Relaxed structures from a DFT study of these cases:
- an In dangling bond (backed by two P and one O) near the interface of Al2O3 on In-terminated InP(001)
- an In dangling bond (backed by two P and one O) with added H near the interface of Al2O3 on In-terminated InP(001)

They can include metastable forms and reference structures, such as a clean host or a free molecule. Learned potentials proposed many of the starting structures, and made any amorphous part.

A periodic cell (Al58H2In56O98P48), relaxed in HSE06:
262
Lattice="11.8136 0 0 0 11.8136 0 0.3338 0.4991 31.6408" pbc="T T T"
In 6.433 5.713 0.012
In 0.515 0.124 0.078
O 7.876 10.816 0.108
In 8.98 3.06 0.152
In 2.747 3.32 0.239
In 11.486 6.312 0.173
In 6.075 0.023 0.438
In 8.924 9.222 0.913
In 2.937 9.085 0.988
P 4.518 4.749 1.563
P 7.417 1.77 1.702
P 10.287 4.65 1.697
P 1.54 1.711 1.823
P 1.356 7.417 1.845
P 7.316 7.48 1.774
P 10.64 10.774 1.864
P 4.547 10.632 2.04
In 5.902 3.27 3.144
In 8.969 0.308 3.207
In 11.822 3.2 3.185
In 3.062 6.078 3.219
In 8.849 6.093 3.256
In 0.047 9.114 3.318
In 2.976 0.331 3.383
In 5.978 8.989 3.367
P 4.538 1.783 4.738
P 10.369 1.78 4.746
P 1.543 4.628 4.681
P 7.38 4.643 4.736
P 10.359 7.588 4.711
P 7.499 10.576 4.681
P 4.421 7.588 4.78
P 1.55 10.567 4.79
In 6 0.234 6.164
In 11.844 0.259 6.191
In 3.006 3.197 6.209
In 8.884 3.212 6.223
In 0.074 6.134 6.157
In 5.946 6.132 6.225
In 8.927 9.097 6.196
In 3.003 9.105 6.264
P 1.527 1.717 7.672
P 7.434 1.709 7.688
P 4.469 4.665 7.695
P 10.397 4.687 7.659
P 1.508 7.613 7.684
P 7.431 7.635 7.669
P 4.509 10.599 7.672
P 10.386 10.581 7.673
In 3.009 0.245 9.145
In 11.862 3.202 9.138
In 2.995 6.146 9.15
In 8.931 6.17 9.134
In 8.919 0.24 9.157
In 5.958 3.193 9.156
In 5.96 9.11 9.151
In 11.848 9.101 9.152
P 4.472 1.729 10.627
P 10.399 1.725 10.623
P 1.506 4.693 10.623
P 7.457 4.687 10.6
P 4.488 7.608 10.611
P 10.392 7.623 10.646
P 1.509 10.59 10.612
P 7.436 10.581 10.624
In 2.962 9.063 12.041
In 11.86 0.249 12.12
In 5.982 0.274 12.087
In 2.985 3.219 12.074
In 8.939 3.229 12.083
In 11.866 6.149 12.141
In 5.997 6.159 12.091
In 8.897 9.098 12.1
P 4.457 10.549 13.446
P 7.463 1.775 13.548
P 4.513 4.657 13.534
P 1.497 1.792 13.575
P 10.388 4.673 13.626
P 7.465 7.606 13.604
P 1.512 7.655 13.611
P 10.343 10.592 13.567
In 3.02 0.238 14.881
In 5.979 9.187 14.949
In 8.902 0.292 15.047
In 3.06 6.147 14.973
In 5.953 3.187 15.055
In 11.7 9.04 15.079
In 11.795 3.18 15.151
In 8.974 6.17 15.152
P 1.374 10.757 16.337
P 4.696 1.403 16.406
P 4.583 7.618 16.439
P 1.718 4.584 16.483
P 7.285 10.755 16.459
P 7.446 4.596 16.597
P 10.381 1.651 16.651
P 10.522 7.477 16.702
In 2.923 9.159 17.433
In 8.823 9.089 17.505
In 3.084 2.775 17.637
In 6.319 6.427 17.919
In 0.298 0.424 18.17
In 8.801 2.979 18.155
O 1.5 7.908 18.353
In 6.054 0.29 18.456
In 1.276 5.909 18.546
O 7.283 8.09 18.569
O 1.487 2.015 18.79
O 7.743 1.381 19.145
O 4.37 3.31 19.164
H 9.522 4.005 19.334
O 2.623 10.12 19.305
O 8.6 10.2 19.345
O 4.302 0.657 19.749
O 3.197 5.935 19.714
Al 1.262 8.906 19.773
O 5.603 10.223 19.787
O 5.923 5.866 19.924
Al 7.114 9.264 19.891
O 0.679 4.544 19.99
Al 4.51 4.801 20.015
O 11.386 9.316 19.999
O 11.488 11.768 20.08
Al 1.096 2.856 20.282
Al 10.066 10.617 20.315
Al 3.932 10.817 20.306
Al 4.353 2.204 20.754
O 11.88 7.002 20.769
Al 7.924 1.398 20.957
O 11.371 2.43 21.028
O 6.215 2.176 21.123
O 2.311 8.349 21.108
Al 3.007 6.79 21.236
O 9.485 0.424 21.337
O 2.57 2.883 21.258
O 7.118 8.206 21.364
Al 0.395 5.483 21.452
Al 6.149 6.694 21.52
Al 10.959 8.331 21.533
O 4.698 4.004 21.59
O 9.538 9.53 21.617
O 8.493 3.033 21.71
Al 11.326 0.754 21.79
O 3.158 10.653 21.988
Al 6.672 3.646 22.133
O 4.497 6.853 22.139
O 7.26 11.944 22.141
Al 10.216 3.226 22.151
O 2.076 5.602 22.198
O 4.247 1.161 22.351
O 10.854 4.866 22.409
O 6.877 5.419 22.527
O 1.194 0.877 22.555
Al 3.026 4.027 22.624
O 9.827 7.372 22.634
Al 2.144 9.264 22.635
Al 8.43 8.549 22.67
O 0.33 9.083 22.684
Al 5.915 1.048 22.825
Al 8.911 11.496 23.009
Al 2.821 12.131 22.996
O 10.805 11.451 23.216
O 10.923 2.294 23.478
O 6.455 2.651 23.578
Al 10.182 6.009 23.659
O 1.561 3.687 23.782
O 2.852 8.075 23.78
O 4.107 4.706 23.897
O 8.49 9.961 23.852
Al 0.966 2.009 23.963
Al 3.766 6.52 24.005
O 7.564 7.686 24.014
Al 11.75 10.226 23.992
O 8.771 1.086 24.164
Al 7.157 6.001 24.241
O 1.77 10.316 24.251
O 2.742 1.208 24.548
O 8.864 5.181 24.451
O 6.097 0.414 24.594
O 11.663 6.333 24.599
Al 7.274 1.715 24.807
Al 1.126 5.076 24.874
O 5.274 6.831 24.856
Al 10.224 1.629 25.12
Al 2.365 8.941 25.249
Al 8.132 8.942 25.284
O 12.01 1.399 25.425
Al 4.991 4.506 25.404
O 6.722 4.742 25.414
O 2.56 5.93 25.388
O 10.962 9.555 25.415
O 6.322 9.555 25.591
O 9.406 7.577 25.751
Al 8.454 4.122 25.909
Al 11.321 7.751 25.875
O 10.152 3.314 25.996
Al 3.644 1.369 26.07
O 4.569 2.93 26.149
Al 5.374 8.15 26.053
Al 6.043 11.23 26.07
O 7.773 2.487 26.245
O 1.207 8.294 26.378
O 3.693 8.723 26.361
O 9.683 0.459 26.509
O 0.993 4.268 26.46
O 4.532 11.799 26.753
O 8.554 9.712 26.887
Al 10.23 10.51 26.887
Al 0.71 0.963 27.009
O 4.458 5.299 27.009
Al 2.576 5.068 27.149
O 11.056 6.53 27.205
Al 9.292 6.639 27.238
O 6.525 7.441 27.248
O 12.024 11.163 27.249
O 2.351 1.418 27.315
Al 11.369 3.581 27.254
O 8.6 5.049 27.445
O 6.897 12.08 27.419
Al 8.383 1.288 27.606
Al 2.563 8.068 27.747
Al 4.771 3.625 27.906
O 11.505 1.986 28.056
O 1.892 6.41 28.111
Al 7.632 8.856 28.249
Al 5.519 6.313 28.266
O 3.032 3.775 28.37
O 10.783 9.421 28.422
O 4.122 7.527 28.538
Al 5.354 12.157 28.543
O 4.849 2.06 28.644
O 6.117 4.616 28.646
Al 12.053 6.125 28.564
O 6.064 9.67 28.625
O 8.814 7.472 28.658
O 8.518 2.681 28.759
O 11.647 4.422 28.829
Al 0.38 10.357 28.779
Al 3.031 1.905 28.945
Al 7.845 4.256 28.917
O 1.971 9.512 28.85
O 9.185 12.137 29.058
O 3.659 11.93 29.337
Al 10.644 1.215 29.432
Al 5.146 8.539 29.562
Al 9.984 8.398 29.675
O 8.454 9.543 29.748
O 11.451 7.104 29.817
O 6.082 7.076 29.936
O 11.774 11.701 29.91
Al 2.999 10.487 29.964
Al 8.017 11.204 29.994
O 6.419 12.019 30.03
O 1.709 2.135 30.148
Al 0.55 3.485 30.184
O 8.089 4.828 30.628
O 10.883 2.488 30.729
O 4.144 9.354 30.706
H 4.251 3.037 30.856
O 1.268 4.725 31.205
O 10.352 8.444 31.425
O 2.102 10.826 31.428

A periodic cell (Al58H2In56O98P48), relaxed in r2SCAN:
262
Lattice="11.8136 0 0 0 11.8136 0 0.3338 0.4991 31.6408" pbc="T T T"
In 6.456 5.717 -0.002
In 0.512 0.13 0.074
In 8.987 3.049 0.138
O 7.895 10.848 0.11
In 2.762 3.307 0.218
In 11.502 6.298 0.162
In 6.066 0.04 0.423
In 8.929 9.231 0.911
In 2.943 9.082 1.005
P 4.518 4.761 1.536
P 7.411 1.782 1.693
P 10.286 4.646 1.688
P 1.546 1.718 1.82
P 1.355 7.407 1.839
P 7.313 7.49 1.76
P 10.648 10.785 1.857
P 4.553 10.643 2.037
In 5.896 3.285 3.131
In 8.967 0.316 3.195
In 11.823 3.204 3.18
In 3.067 6.074 3.211
In 8.848 6.097 3.243
In 0.051 9.114 3.308
In 2.977 0.337 3.383
In 5.98 8.995 3.365
P 4.545 1.79 4.734
P 10.368 1.783 4.742
P 1.548 4.626 4.679
P 7.381 4.648 4.729
P 10.362 7.588 4.703
P 7.507 10.579 4.675
P 4.422 7.589 4.776
P 1.553 10.566 4.786
In 6.006 0.237 6.16
In 11.844 0.259 6.186
In 3.009 3.196 6.21
In 8.884 3.216 6.22
In 0.078 6.135 6.153
In 5.948 6.135 6.223
In 8.932 9.098 6.193
In 3.007 9.107 6.266
P 1.53 1.714 7.672
P 7.439 1.709 7.689
P 4.473 4.665 7.697
P 10.401 4.688 7.658
P 1.511 7.613 7.684
P 7.435 7.637 7.668
P 4.515 10.601 7.672
P 10.391 10.58 7.674
In 3.014 0.245 9.149
In 11.864 3.199 9.14
In 8.936 6.172 9.136
In 8.924 0.24 9.16
In 5.962 3.193 9.16
In 2.999 6.146 9.152
In 5.965 9.11 9.155
In 11.852 9.099 9.156
P 4.477 1.728 10.634
P 10.405 1.721 10.629
P 1.508 4.693 10.624
P 7.463 4.687 10.604
P 4.495 7.605 10.616
P 1.514 10.588 10.617
P 7.443 10.579 10.63
P 10.398 7.621 10.652
In 2.967 9.06 12.044
In 11.864 0.243 12.132
In 5.99 0.273 12.095
In 2.99 3.223 12.079
In 8.945 3.23 12.088
In 6.005 6.158 12.102
In 8.905 9.096 12.11
In 11.869 6.143 12.151
P 4.466 10.541 13.45
P 4.516 4.659 13.546
P 1.499 1.796 13.579
P 7.471 1.776 13.556
P 10.394 4.667 13.64
P 7.48 7.599 13.617
P 1.517 7.652 13.618
P 10.351 10.583 13.587
In 3.028 0.241 14.874
In 3.059 6.148 14.99
In 5.993 9.184 14.957
In 8.914 0.299 15.062
In 5.959 3.187 15.064
In 11.711 9.023 15.102
In 11.8 3.173 15.17
In 8.984 6.162 15.175
P 1.385 10.756 16.331
P 4.695 1.403 16.409
P 1.704 4.599 16.5
P 4.596 7.616 16.45
P 7.3 10.752 16.468
P 7.453 4.587 16.614
P 10.395 1.64 16.68
P 10.541 7.457 16.741
In 2.954 9.182 17.438
In 8.849 9.095 17.528
In 3.079 2.784 17.632
In 6.334 6.43 17.925
In 0.325 0.393 18.193
In 8.824 2.989 18.178
O 1.505 7.944 18.342
In 6.055 0.298 18.456
In 1.22 5.947 18.552
O 7.298 8.097 18.584
O 1.493 2.007 18.795
O 7.756 1.386 19.148
O 4.381 3.318 19.154
H 9.54 4.032 19.349
O 2.596 10.167 19.307
O 8.583 10.23 19.359
O 4.293 0.67 19.747
O 3.189 5.949 19.7
Al 1.253 8.944 19.759
O 5.582 10.219 19.786
O 5.926 5.877 19.932
Al 7.104 9.278 19.899
O 0.674 4.544 19.988
Al 4.506 4.817 20
O 11.36 9.316 19.973
O 11.507 11.764 20.116
Al 1.089 2.857 20.277
Al 10.058 10.637 20.322
Al 3.923 10.832 20.309
Al 4.347 2.216 20.746
O 11.866 6.998 20.748
Al 7.918 1.403 20.958
O 11.36 2.437 21.02
O 6.208 2.179 21.12
O 2.294 8.362 21.096
Al 3.002 6.805 21.221
O 9.481 0.436 21.343
O 2.564 2.89 21.251
O 7.112 8.223 21.373
Al 0.393 5.485 21.45
Al 6.143 6.71 21.526
Al 10.947 8.334 21.519
O 4.693 4.018 21.58
O 9.536 9.547 21.625
O 8.482 3.042 21.713
Al 11.321 0.77 21.809
O 3.157 10.654 21.994
Al 10.207 3.236 22.146
Al 6.659 3.659 22.129
O 4.486 6.868 22.139
O 7.246 11.939 22.134
O 2.073 5.614 22.193
O 4.234 1.173 22.347
O 10.852 4.872 22.409
O 6.867 5.43 22.532
O 1.192 0.882 22.557
Al 3.023 4.033 22.616
O 9.82 7.377 22.628
Al 2.135 9.267 22.633
Al 8.425 8.56 22.674
O 0.318 9.094 22.671
Al 5.903 1.052 22.819
Al 8.897 11.503 23.014
Al 2.817 12.131 22.999
O 10.791 11.465 23.239
O 10.92 2.289 23.465
O 6.434 2.664 23.579
Al 10.176 6.013 23.656
O 1.555 3.694 23.776
O 2.839 8.08 23.784
O 4.104 4.705 23.894
O 8.484 9.971 23.863
Al 0.972 2.013 23.968
Al 3.758 6.524 24.003
O 7.563 7.69 24.014
Al 11.738 10.229 23.994
O 8.748 1.103 24.159
Al 7.144 6.008 24.245
O 1.758 10.325 24.255
O 8.86 5.18 24.446
O 2.74 1.212 24.55
O 6.079 0.418 24.588
O 11.661 6.34 24.593
Al 7.25 1.727 24.813
O 5.273 6.836 24.846
Al 1.119 5.079 24.875
Al 10.221 1.618 25.104
Al 8.126 8.941 25.288
Al 2.359 8.952 25.257
O 12.009 1.396 25.423
Al 4.991 4.484 25.396
O 6.719 4.742 25.417
O 2.555 5.933 25.39
O 10.951 9.549 25.413
O 6.317 9.551 25.579
O 9.4 7.574 25.752
Al 8.451 4.119 25.9
Al 11.318 7.749 25.875
O 10.147 3.303 25.984
Al 5.369 8.149 26.048
Al 3.645 1.353 26.069
O 4.577 2.91 26.144
Al 6.037 11.223 26.057
O 7.756 2.489 26.259
O 1.2 8.294 26.386
O 3.69 8.719 26.368
O 9.678 0.45 26.492
O 0.994 4.254 26.458
O 4.52 11.773 26.748
O 8.544 9.708 26.896
Al 10.222 10.504 26.887
Al 0.713 0.95 27.005
O 4.461 5.285 27.001
Al 2.58 5.056 27.149
Al 11.363 3.568 27.247
O 11.055 6.514 27.197
Al 9.29 6.63 27.238
O 6.526 7.435 27.238
O 12.026 11.148 27.242
O 2.353 1.411 27.316
O 8.604 5.036 27.441
O 6.894 12.069 27.404
Al 8.38 1.275 27.598
Al 2.56 8.056 27.752
Al 4.782 3.609 27.905
O 11.503 1.973 28.051
O 1.89 6.396 28.111
Al 5.523 6.302 28.259
Al 7.622 8.846 28.254
O 3.04 3.764 28.376
O 10.774 9.41 28.419
O 4.121 7.511 28.543
Al 5.353 12.124 28.536
O 4.858 2.037 28.633
O 6.124 4.604 28.647
Al 12.049 6.113 28.56
O 6.045 9.671 28.61
O 8.809 7.462 28.659
O 8.534 2.664 28.77
O 11.636 4.41 28.826
Al 0.378 10.341 28.775
Al 3.04 1.888 28.947
Al 7.856 4.244 28.911
O 1.969 9.493 28.859
O 9.192 12.11 29.037
O 3.655 11.915 29.341
Al 10.642 1.202 29.427
Al 5.142 8.534 29.563
Al 9.98 8.387 29.679
O 11.441 7.097 29.806
O 8.439 9.529 29.766
O 6.105 7.081 29.916
O 11.777 11.689 29.902
Al 2.991 10.474 29.975
Al 8.027 11.198 30
O 6.424 12.001 30.018
O 1.72 2.134 30.151
Al 0.553 3.48 30.178
O 8.113 4.836 30.61
O 10.9 2.467 30.731
O 4.147 9.347 30.714
H 4.281 2.981 30.873
O 1.274 4.732 31.188
O 10.365 8.446 31.428
O 2.096 10.818 31.439

A periodic cell (Al58H3In56O98P48, charge -1), relaxed in r2SCAN:
263
Lattice="11.8136 0 0 0 11.8136 0 0.3338 0.4991 31.6408" pbc="T T T"
In 6.46 5.729 0.005
In 0.511 0.14 0.081
In 8.993 3.065 0.147
O 7.902 10.857 0.104
In 2.771 3.331 0.224
In 11.503 6.315 0.165
In 6.073 0.048 0.425
In 8.936 9.245 0.92
In 2.947 9.1 1.008
P 4.526 4.777 1.545
P 7.415 1.793 1.69
P 10.292 4.662 1.689
P 1.557 1.733 1.812
P 1.362 7.42 1.833
P 7.32 7.503 1.76
P 10.652 10.796 1.868
P 4.562 10.654 2.038
In 5.906 3.294 3.144
In 8.961 0.325 3.207
In 11.837 3.217 3.183
In 3.071 6.097 3.224
In 8.852 6.11 3.256
In 0.058 9.118 3.318
In 2.984 0.354 3.388
In 5.988 9.005 3.377
P 4.561 1.794 4.737
P 10.374 1.796 4.728
P 1.552 4.646 4.678
P 7.388 4.659 4.736
P 10.369 7.594 4.714
P 7.504 10.591 4.69
P 4.426 7.609 4.787
P 1.567 10.571 4.776
In 5.982 0.222 6.205
In 11.849 0.264 6.17
In 3.024 3.212 6.203
In 8.912 3.235 6.227
In 0.071 6.128 6.182
In 5.95 6.145 6.237
In 8.935 9.105 6.207
In 3.034 9.152 6.293
P 1.527 1.732 7.617
P 7.469 1.709 7.667
P 4.484 4.67 7.71
P 10.419 4.67 7.695
P 1.527 7.628 7.666
P 7.433 7.651 7.679
P 10.407 10.587 7.674
P 4.463 10.662 7.745
In 6.024 3.206 9.15
In 8.939 6.171 9.14
In 8.929 0.24 9.169
In 0.117 3.157 9.208
In 3.016 6.183 9.159
In 5.948 9.138 9.156
In 11.863 9.089 9.157
In 2.911 0.385 9.297
P 4.635 1.712 10.631
H 1.687 1.775 10.635
P 7.465 4.712 10.628
P 1.482 4.795 10.614
P 4.524 7.607 10.64
P 1.507 10.538 10.649
P 7.471 10.554 10.641
P 10.388 1.711 10.65
P 10.392 7.629 10.652
In 2.761 2.969 11.841
In 6.058 0.255 12.119
In 11.901 0.261 12.134
In 8.933 3.223 12.089
In 2.982 9.043 12.064
In 8.909 9.071 12.129
In 5.939 6.09 12.163
In 11.858 6.183 12.169
P 4.37 4.54 13.464
P 4.479 10.55 13.463
P 7.487 1.781 13.596
P 10.406 4.65 13.638
P 7.476 7.563 13.631
P 10.356 10.557 13.61
P 1.476 1.76 13.681
P 1.533 7.645 13.652
In 3.048 12.045 14.923
In 5.892 3.207 15.011
In 3.032 6.058 14.991
In 5.984 9.155 14.955
In 8.931 0.289 15.072
In 11.761 9.037 15.114
In 11.827 3.199 15.209
In 8.938 6.068 15.164
P 4.649 1.48 16.446
P 4.603 7.557 16.42
P 1.416 10.724 16.382
P 7.276 10.757 16.461
P 7.399 4.561 16.62
P 1.571 4.706 16.595
P 10.391 1.644 16.687
P 10.484 7.442 16.736
In 2.966 9.085 17.438
In 8.809 9.111 17.535
In 3.034 2.924 17.642
In 6.315 6.426 17.949
In 0.324 0.416 18.178
In 8.806 2.988 18.161
In 6.026 0.343 18.436
In 0.455 6.152 18.443
O 1.483 7.933 18.368
O 7.289 8.097 18.604
O 1.499 2.015 18.785
O 7.75 1.392 19.148
O 4.414 3.298 19.157
H 9.553 4.063 19.296
O 2.657 10.131 19.304
O 8.598 10.231 19.362
O 3.341 5.972 19.668
Al 1.289 8.991 19.74
O 4.292 0.663 19.76
O 5.603 10.226 19.811
O 0.663 4.585 19.908
Al 7.112 9.286 19.915
Al 4.565 4.808 19.99
O 6.04 5.811 19.963
O 11.392 9.331 19.989
O 11.518 11.774 20.111
Al 1.085 2.907 20.233
Al 10.072 10.648 20.322
Al 3.95 10.825 20.316
O 11.688 6.935 20.633
Al 4.338 2.215 20.737
Al 7.919 1.406 20.953
O 11.371 2.457 21.005
O 6.208 2.164 21.128
Al 3.039 6.789 21.14
O 2.225 8.311 21.099
O 2.554 2.916 21.228
O 9.488 0.444 21.336
Al 0.396 5.482 21.392
O 7.119 8.225 21.385
Al 6.156 6.705 21.53
Al 10.928 8.328 21.497
O 4.71 4.006 21.585
O 9.534 9.543 21.614
O 8.486 3.049 21.701
Al 11.335 0.786 21.794
O 3.147 10.63 21.988
Al 10.214 3.244 22.13
Al 6.646 3.666 22.121
O 2.063 5.631 22.135
O 4.493 6.894 22.137
O 7.257 11.941 22.138
O 4.227 1.162 22.345
O 10.873 4.875 22.4
O 1.199 0.889 22.55
Al 3.021 4.057 22.586
O 6.869 5.431 22.553
O 9.817 7.378 22.634
Al 2.12 9.24 22.622
Al 8.427 8.563 22.679
O 0.3 9.048 22.679
Al 5.904 1.06 22.805
Al 8.905 11.511 23.008
Al 2.813 12.115 22.996
O 10.8 11.462 23.219
O 10.925 2.293 23.451
O 6.438 2.67 23.574
Al 10.19 6.008 23.645
O 1.564 3.707 23.764
O 2.841 8.089 23.788
O 4.099 4.728 23.874
O 8.495 9.977 23.861
Al 0.983 2.023 23.955
Al 3.772 6.546 23.971
O 7.564 7.699 24.025
Al 11.727 10.215 23.979
O 8.759 1.109 24.154
Al 7.16 6.013 24.25
O 1.744 10.323 24.238
O 8.871 5.187 24.448
O 2.74 1.208 24.546
O 6.085 0.424 24.581
O 11.665 6.345 24.594
Al 7.257 1.733 24.801
Al 1.128 5.087 24.866
O 5.27 6.839 24.853
Al 10.229 1.63 25.096
Al 8.129 8.95 25.29
Al 2.356 8.962 25.253
O 12.016 1.413 25.414
Al 4.985 4.521 25.385
O 6.721 4.753 25.421
O 2.561 5.941 25.385
O 10.95 9.555 25.412
O 6.317 9.56 25.579
O 9.401 7.584 25.76
Al 8.453 4.125 25.9
Al 11.318 7.753 25.873
O 10.15 3.312 25.981
Al 5.368 8.158 26.048
Al 3.649 1.371 26.061
O 4.57 2.937 26.129
Al 6.039 11.235 26.052
O 7.761 2.494 26.248
O 1.2 8.304 26.384
O 3.689 8.736 26.366
O 9.685 0.459 26.486
O 0.997 4.264 26.45
O 4.524 11.79 26.742
O 8.546 9.722 26.895
Al 10.227 10.514 26.883
Al 0.717 0.962 26.996
O 4.463 5.305 27.002
Al 2.581 5.071 27.141
Al 11.369 3.578 27.243
O 11.058 6.521 27.198
Al 9.293 6.638 27.241
O 6.527 7.447 27.239
O 12.032 11.159 27.237
O 2.356 1.423 27.309
O 8.607 5.043 27.441
O 6.899 12.077 27.401
Al 8.384 1.284 27.591
Al 2.562 8.07 27.75
Al 4.783 3.625 27.893
O 11.505 1.981 28.043
O 1.892 6.408 28.109
Al 5.524 6.314 28.26
Al 7.624 8.858 28.251
O 3.042 3.777 28.366
O 10.778 9.422 28.415
O 4.122 7.526 28.541
Al 5.358 12.139 28.532
O 4.861 2.052 28.619
O 6.126 4.615 28.642
Al 12.052 6.122 28.562
O 6.047 9.681 28.608
O 8.811 7.474 28.659
O 8.529 2.673 28.76
O 11.642 4.418 28.822
Al 0.382 10.354 28.773
Al 3.041 1.904 28.941
Al 7.856 4.253 28.912
O 1.972 9.508 28.857
O 9.198 12.123 29.032
O 3.661 11.929 29.336
Al 10.649 1.213 29.425
Al 5.144 8.546 29.564
Al 9.982 8.402 29.677
O 11.44 7.107 29.804
O 8.441 9.543 29.757
O 6.104 7.091 29.918
O 11.781 11.7 29.9
Al 2.996 10.489 29.974
Al 8.033 11.213 29.997
O 6.429 12.016 30.013
O 1.72 2.143 30.141
Al 0.559 3.491 30.178
O 8.115 4.845 30.608
O 10.902 2.481 30.726
O 4.15 9.362 30.712
H 4.275 3.02 30.85
O 1.28 4.747 31.181
O 10.372 8.469 31.422
O 2.1 10.834 31.436
